Relaxed structures: I4/mmm In(101) on P-3m1 Co2AlSi2(01-11)

12 cells of In(101) on 5 of Co2AlSi2(01-11), with [1-3-1] along [5-1-4-3]; the film is strained by −1.4% and −2.1% in the plane and +3.0% along its normal. The learned potential PET-MAD placed the film on the substrate, for up to three pairs of terminations. DFT then relaxed up to 6 Å on each side of the interface, with the rest of the substrate held and the rest of the film rigid, and the same atoms of each slab alone.

The interface (Al25Co50In60Si50), relaxed in r2SCAN+rVV10:
185
Lattice="-9.7097 -5.6828 0 9.7097 -5.6828 0 0 0 40.32" pbc="T T F"
Si -5.827 -6.62 7.413
Si -1.944 -6.62 7.413
Si 1.94 -6.62 7.413
Si 5.824 -6.62 7.413
Si -0.002 -0.937 7.413
Co -3.886 -7.807 7.673
Co -0.002 -7.807 7.673
Co 3.882 -7.807 7.673
Co -1.944 -2.124 7.673
Co 1.94 -2.124 7.673
Al -1.944 -9.19 7.816
Al 1.94 -9.19 7.816
Al -3.886 -3.507 7.816
Al -0.002 -3.507 7.816
Al 3.882 -3.507 7.816
Co -0.002 -10.351 8.511
Co -5.827 -4.668 8.511
Co -1.944 -4.668 8.511
Co 1.94 -4.668 8.511
Co 5.824 -4.668 8.511
Si -7.77 -5.981 8.918
Si -3.886 -5.981 8.918
Si -0.003 -5.981 8.918
Si 3.881 -5.981 8.918
Si 7.765 -5.981 8.918
Si -3.884 -8.462 9.864
Si 0 -8.462 9.864
Si 3.884 -8.462 9.864
Si -1.942 -2.779 9.864
Si 1.942 -2.779 9.864
Co -1.942 -9.802 10.28
Co 1.942 -9.802 10.28
Co -3.884 -4.119 10.28
Co 0 -4.119 10.28
Co 3.884 -4.119 10.28
Al 0 -11.052 10.746
Al -5.826 -5.369 10.746
Al -1.942 -5.369 10.746
Al 1.942 -5.369 10.746
Al 5.826 -5.369 10.746
Co -7.768 -6.649 11.222
Co -3.884 -6.649 11.222
Co 0 -6.649 11.222
Co 3.884 -6.649 11.222
Co 7.768 -6.649 11.222
Si -1.941 -7.992 11.589
Si 1.942 -7.992 11.589
Si -3.883 -2.309 11.589
Si 0 -2.309 11.589
Si 3.884 -2.309 11.589
Si -7.768 -4.772 12.58
Si -3.884 -4.772 12.58
Si 0 -4.772 12.58
Si 3.884 -4.772 12.58
Si 7.768 -4.772 12.58
Co -5.826 -6.123 12.979
Co -1.942 -6.123 12.979
Co 1.942 -6.123 12.979
Co 5.826 -6.123 12.979
Co 0 -0.44 12.979
Al -3.884 -7.384 13.444
Al 0 -7.384 13.444
Al 3.884 -7.384 13.444
Al -1.942 -1.701 13.444
Al 1.942 -1.701 13.444
Co -1.942 -8.645 13.909
Co 1.942 -8.645 13.909
Co -3.884 -2.962 13.909
Co 0 -2.962 13.909
Co 3.884 -2.962 13.909
Si 0 -9.996 14.308
Si -5.826 -4.313 14.308
Si -1.942 -4.313 14.308
Si 1.942 -4.313 14.308
Si 5.826 -4.313 14.308
Si -5.823 -6.768 15.294
Si -1.943 -6.766 15.293
Si 1.942 -6.77 15.292
Si 5.828 -6.766 15.294
Si -0.004 -1.085 15.294
Co -3.882 -8.112 15.694
Co -0.002 -8.115 15.687
Co 3.885 -8.114 15.687
Co -1.943 -2.429 15.695
Co 1.942 -2.431 15.681
Al 1.941 -9.385 16.148
Al -1.943 -9.387 16.154
Al -3.882 -3.703 16.153
Al -0.003 -3.701 16.15
Al 3.888 -3.7 16.15
Co -0.002 -10.639 16.616
Co -5.824 -4.956 16.614
Co -1.945 -4.96 16.626
Co 1.943 -4.954 16.6
Co 5.83 -4.959 16.627
Si -7.771 -6.299 17.002
Si -3.872 -6.294 17.018
Si -0.014 -6.295 17.004
Si 3.9 -6.295 17.005
Si 7.758 -6.295 17.021
Si -3.884 -8.765 17.978
Si -0.002 -8.765 17.962
Si 3.887 -8.764 17.96
Si -1.941 -3.083 17.978
Si 1.941 -3.087 17.953
Co -1.941 -10.11 18.413
Co 1.942 -10.113 18.396
Co -3.887 -4.427 18.408
Co -0.003 -4.433 18.392
Co 3.887 -4.43 18.393
Al 1.942 -5.734 18.822
Al -5.829 -5.726 18.857
Al 0.002 -0.036 18.869
Al -1.938 -5.664 18.956
Al 5.821 -5.664 18.956
Co -3.885 -6.969 19.343
Co 0.006 -6.972 19.311
Co 3.881 -6.971 19.31
Co -1.943 -1.288 19.348
Co 1.94 -1.3 19.299
Si -1.933 -8.154 19.528
Si 1.946 -8.167 19.515
Si -3.889 -2.468 19.522
Si 0.002 -2.489 19.531
Si 3.882 -2.489 19.53
In -7.731 -4.927 20.974
In 0.32 -4.862 21.027
In 3.557 -4.873 21.021
In -4.12 -4.835 21.045
In 7.944 -4.864 21.057
In -3.849 -7.895 21.773
In 0.042 -7.929 21.766
In 3.88 -7.901 21.781
In -1.977 -2.269 21.762
In 1.94 -2.339 21.756
In -1.868 -5.316 22.846
In 5.671 -5.027 22.951
In 0.371 -10.632 23.492
In -6.222 -4.976 23.603
In 1.814 -7.988 24.47
In -1.479 -7.838 24.619
In -1.277 -2.489 24.619
In -4.723 -7.656 24.67
In 4.937 -7.51 24.674
In 0.458 -5.096 24.728
In 1.792 -1.921 24.687
In 3.387 -4.679 24.847
In 7.635 -5.254 25.056
In -3.633 -4.611 25.057
In -1.928 -9.194 27.513
In 1.309 -9.194 27.513
In -6.783 -6.352 27.513
In -3.546 -6.352 27.513
In -0.31 -6.352 27.513
In 2.927 -6.352 27.513
In 6.163 -6.352 27.513
In -5.165 -3.511 27.513
In -1.928 -3.511 27.513
In 1.308 -3.511 27.513
In 4.545 -3.511 27.513
In -0.31 -0.669 27.513
In -3.543 -8.218 30.243
In -0.306 -8.218 30.243
In 2.93 -8.218 30.243
In -8.397 -5.377 30.243
In -5.161 -5.377 30.243
In -1.924 -5.377 30.243
In 1.312 -5.377 30.243
In 4.549 -5.377 30.243
In 7.785 -5.377 30.243
In -3.543 -2.535 30.243
In -0.306 -2.535 30.243
In 2.93 -2.535 30.243
In -0.302 -10.095 33.001
In -5.156 -7.253 33.001
In -1.92 -7.253 33.001
In 1.317 -7.253 33.001
In 4.553 -7.253 33.001
In -6.775 -4.412 33.001
In -3.538 -4.412 33.001
In -0.302 -4.412 33.001
In 2.935 -4.412 33.001
In 6.171 -4.412 33.001
In -1.92 -1.571 33.001
In 1.317 -1.571 33.001

The strained slab of I4/mmm In(101) alone (In60), relaxed in r2SCAN+rVV10:
60
Lattice="-9.7097 -5.6828 0 9.7097 -5.6828 0 0 0 24" pbc="T T F"
In -3.493 -8.305 6.347
In -0.256 -8.305 6.347
In 2.98 -8.305 6.347
In -8.348 -5.463 6.347
In -5.111 -5.464 6.347
In -1.874 -5.463 6.347
In 1.362 -5.463 6.347
In 4.599 -5.463 6.347
In 7.835 -5.463 6.347
In -3.493 -2.622 6.347
In -0.256 -2.622 6.347
In 2.98 -2.622 6.347
In -0.262 -10.196 9.168
In -5.117 -7.354 9.168
In -1.881 -7.354 9.168
In 1.356 -7.354 9.168
In 4.592 -7.354 9.168
In -6.736 -4.513 9.168
In -3.499 -4.513 9.168
In -0.262 -4.513 9.168
In 2.974 -4.513 9.168
In 6.211 -4.513 9.168
In -1.881 -1.672 9.168
In 1.356 -1.672 9.168
In -1.886 -9.201 11.982
In 1.351 -9.201 11.982
In -6.74 -6.36 11.982
In -3.504 -6.36 11.982
In -0.267 -6.36 11.982
In 2.969 -6.36 11.982
In 6.206 -6.36 11.982
In -5.122 -3.518 11.982
In -1.886 -3.518 11.982
In 1.351 -3.518 11.982
In 4.588 -3.518 11.982
In -0.267 -0.677 11.982
In -3.5 -8.226 14.713
In -0.264 -8.226 14.713
In 2.973 -8.226 14.713
In -8.355 -5.384 14.713
In -5.119 -5.384 14.713
In -1.882 -5.384 14.713
In 1.355 -5.384 14.713
In 4.591 -5.384 14.713
In 7.828 -5.384 14.713
In -3.5 -2.543 14.713
In -0.264 -2.543 14.713
In 2.973 -2.543 14.713
In -0.259 -10.102 17.47
In -5.114 -7.261 17.47
In -1.878 -7.261 17.47
In 1.359 -7.261 17.47
In 4.596 -7.261 17.47
In -6.732 -4.42 17.47
In -3.496 -4.42 17.47
In -0.259 -4.42 17.47
In 2.977 -4.42 17.47
In 6.214 -4.42 17.47
In -1.878 -1.578 17.47
In 1.359 -1.578 17.47
